Relaxed structures from a DFT study of Al in place of Zr paired with a vacancy of O at the 180° domain wall on (010) in polar orthorhombic (Pca21) ZrO2

They can include metastable forms and reference structures, such as a clean host or a free molecule. Learned potentials proposed many of the starting structures, and made any amorphous part.

The defect with the wall at one place (AlO175Zr87, charge +1), relaxed in r2SCAN+rVV10:
263
Lattice="5.0826 5.2714 0 -5.0826 5.2714 0 0.0003 -0.0006 55.8337" pbc="T T T"
O -1.284 1.526 0.054
O -3.83 6.312 0.07
O 1.252 6.312 0.07
O -1.284 6.798 0.054
Zr 0.003 2.638 1.249
Zr 0.003 7.909 1.249
Zr -2.508 5.234 1.252
Zr 2.574 5.234 1.252
O 1.262 1.639 2.544
O -1.261 3.678 2.534
O -3.806 4.242 2.532
O 1.276 4.242 2.532
O -1.274 6.28 2.53
O 3.808 6.28 2.53
O 1.262 6.911 2.544
O -1.261 8.949 2.535
Zr 0.005 0.014 3.804
Zr -2.565 2.68 3.801
Zr 2.517 2.68 3.801
Zr 0.005 5.285 3.804
O -1.247 1.609 4.999
O -3.793 6.391 5.014
O 1.289 6.391 5.014
O -1.247 6.88 4.999
O 1.388 3.794 5.147
O 1.388 9.066 5.147
O -1.15 4.21 5.163
O 3.932 4.21 5.163
Zr 0.079 2.583 6.282
Zr -2.448 5.438 6.283
Zr 2.634 5.438 6.283
Zr 0.079 7.854 6.282
O -0.724 0.818 7.332
O 1.822 1.956 7.328
O -0.724 6.09 7.332
O 1.822 7.228 7.328
O -0.754 3.465 7.923
O -3.298 4.584 7.923
O 1.784 4.585 7.923
O -0.754 8.736 7.923
Zr -2.508 2.854 8.961
Zr 2.575 2.854 8.961
Zr 0.036 5.2 8.968
Zr 0.037 10.471 8.968
O -1.223 1.512 9.994
O -3.766 6.553 9.995
O 1.317 6.553 9.995
O -1.223 6.784 9.994
O -3.751 3.922 10.348
O 1.332 3.922 10.348
O -1.211 4.144 10.349
O 3.872 4.144 10.349
Zr 0.047 2.565 11.34
Zr -2.492 5.511 11.336
Zr 2.591 5.511 11.336
Zr 0.047 7.836 11.34
O -0.67 0.795 12.361
O 1.874 2.018 12.361
O -0.67 6.067 12.361
O 1.874 7.289 12.361
O -0.658 3.429 13.059
O -3.202 4.662 13.059
O 1.881 4.663 13.059
O -0.658 8.701 13.06
Zr -2.491 2.892 14.035
Zr 2.591 2.893 14.035
Zr 0.052 5.207 14.039
Zr 0.052 10.478 14.039
O -1.219 1.515 15.055
O -3.762 6.594 15.055
O 1.32 6.594 15.056
O -1.219 6.786 15.054
O -3.743 3.956 15.436
O 1.34 3.956 15.436
O -1.203 4.155 15.435
O 3.88 4.154 15.437
Zr 0.052 2.582 16.4
Zr -2.488 5.538 16.394
Zr 2.595 5.537 16.398
Zr 0.052 7.853 16.399
O -0.657 0.817 17.43
O 1.887 2.04 17.428
O -0.66 6.088 17.427
O 1.886 7.311 17.429
O -0.635 3.447 18.132
O -3.181 4.686 18.132
O 1.908 4.691 18.135
O -0.633 8.713 18.138
Zr -2.473 2.92 19.095
Zr 2.611 2.909 19.099
Zr -5.011 5.225 19.099
Zr 0.069 5.232 19.101
O -1.203 1.54 20.132
O -3.747 6.603 20.123
O 1.334 6.624 20.131
O -1.207 6.808 20.133
O -3.719 3.971 20.516
O 1.359 3.977 20.495
O -1.184 4.186 20.496
O 3.904 4.184 20.514
Zr 2.614 5.571 21.443
Zr 0.071 2.612 21.456
Zr -2.479 5.548 21.473
Zr 0.066 7.882 21.478
O 1.887 2.047 22.481
O -0.684 6.126 22.512
O 1.869 7.306 22.547
O -0.686 0.864 22.55
O -0.639 3.467 23.163
O -3.19 4.682 23.234
O 1.922 4.682 23.153
O -0.603 8.739 23.219
Zr 2.624 2.936 24.136
Zr 0.161 5.278 24.122
Zr -2.421 2.94 24.189
Zr -4.997 5.28 24.182
O -3.703 6.638 25.143
O 1.378 6.626 25.244
O -1.183 6.88 25.256
O -1.165 1.643 25.372
O -1.125 4.314 25.439
O 1.366 3.941 25.5
O 3.897 4.287 25.545
O -3.657 4.017 25.736
Zr -2.39 5.628 26.431
Zr 0.073 2.735 26.641
Zr 2.589 5.553 26.624
Zr 0.049 7.963 26.607
O 1.634 1.803 27.615
O 1.584 7.189 27.739
O -0.974 6.386 27.784
O -1.233 3.742 27.946
O 1.525 4.432 28.011
O 4.055 6.326 27.989
O -0.69 9.039 28.159
Zr -0.004 5.192 29.22
Zr -2.362 7.966 29.156
Zr -2.329 2.53 29.295
Al 4.752 5.316 29.373
O -3.82 5.901 30.026
O 1.313 3.431 30.426
O 1.344 6.136 30.384
O -1.264 6.753 30.379
O -1.18 1.408 30.518
O -1.199 4.108 30.472
O 3.846 4.179 30.473
O 1.421 8.67 30.508
Zr -2.721 5.135 31.587
Zr -0.026 7.815 31.73
Zr -0.061 2.622 31.799
Zr 2.514 5.117 31.774
O 1.032 9.452 32.845
O 1.258 1.471 32.854
O -1.472 3.528 32.933
O 1.078 4.159 32.895
O -1.333 6.17 32.945
O -1.46 8.778 32.893
O 1.217 6.762 33.003
O 3.742 6.192 33.066
Zr -0.079 5.217 34.258
Zr -2.567 7.698 34.254
Zr 2.532 7.698 34.315
Zr -0.036 10.432 34.288
O 1.21 3.583 35.395
O -1.336 4.045 35.426
O 3.742 4.03 35.402
O 1.201 8.862 35.395
O -3.895 6.265 35.521
O 1.165 6.266 35.584
O -1.368 6.641 35.566
O 3.715 6.631 35.636
Zr -0.088 2.645 36.738
Zr -2.643 5.024 36.744
Zr 2.444 5.017 36.735
Zr -0.097 7.892 36.737
O -1.848 3.258 37.746
O 0.694 4.41 37.741
O -1.846 8.518 37.735
O 0.684 9.683 37.723
O 0.772 1.743 38.324
O -1.774 5.914 38.333
O 0.758 7.032 38.347
O 3.285 5.9 38.356
Zr -0.027 5.305 39.424
Zr 5.048 5.302 39.418
Zr -2.571 7.642 39.423
Zr 2.512 7.64 39.426
O 1.216 3.724 40.403
O -1.326 3.959 40.406
O 3.756 3.955 40.404
O 1.215 8.999 40.4
O -3.851 6.372 40.756
O 1.233 6.372 40.767
O -1.308 6.584 40.76
O 3.779 6.584 40.764
Zr -0.04 2.688 41.792
Zr -2.581 5.008 41.794
Zr 2.504 5.006 41.796
Zr -0.04 7.959 41.791
O -1.868 3.233 42.772
O 0.673 4.468 42.772
O -1.867 8.504 42.772
O 0.671 9.74 42.77
O 0.692 1.828 43.469
O -1.852 5.879 43.469
O 3.23 5.879 43.471
O 0.69 7.102 43.472
Zr -0.023 0.065 44.491
Zr -0.023 5.336 44.49
Zr -2.566 7.652 44.494
Zr 2.517 7.653 44.494
O 1.235 3.763 45.467
O -1.308 3.963 45.467
O 3.775 3.962 45.467
O 1.235 9.036 45.467
O -3.839 6.402 45.846
O 1.244 6.402 45.847
O -1.296 6.597 45.846
O 3.787 6.597 45.846
Zr -0.024 2.711 46.851
Zr -2.563 5.026 46.855
Zr 2.519 5.026 46.855
Zr -0.024 7.982 46.851
O -1.851 3.258 47.844
O 0.688 4.487 47.843
O -1.851 8.529 47.844
O 0.688 9.759 47.843
O 0.692 1.853 48.541
O -1.852 5.899 48.541
O 3.231 5.899 48.541
O 0.692 7.125 48.541
Zr -0.024 0.083 49.551
Zr -0.024 5.354 49.551
Zr -2.568 7.678 49.554
Zr 2.515 7.678 49.554
O 1.237 3.775 50.554
O -1.305 3.995 50.554
O 3.777 3.995 50.554
O 1.237 9.047 50.554
O -1.299 1.366 50.907
O -3.842 6.405 50.908
O 1.241 6.405 50.908
O -1.299 6.638 50.907
Zr -0.015 2.719 51.922
Zr -2.553 5.064 51.929
Zr 2.53 5.064 51.929
Zr -0.015 7.991 51.922
O -1.759 3.337 52.98
O 0.78 4.45 52.98
O -1.759 8.608 52.98
O 0.78 9.722 52.98
O 0.737 1.83 53.569
O -1.808 5.961 53.574
O 3.274 5.961 53.574
O 0.737 7.101 53.569
Zr -0.064 5.336 54.607
Zr 5.019 5.336 54.607
Zr -2.62 7.751 54.606
Zr 2.462 7.751 54.606
O 1.176 3.712 55.741
O 1.176 8.983 55.741
O -1.363 4.121 55.756
O 3.72 4.121 55.756
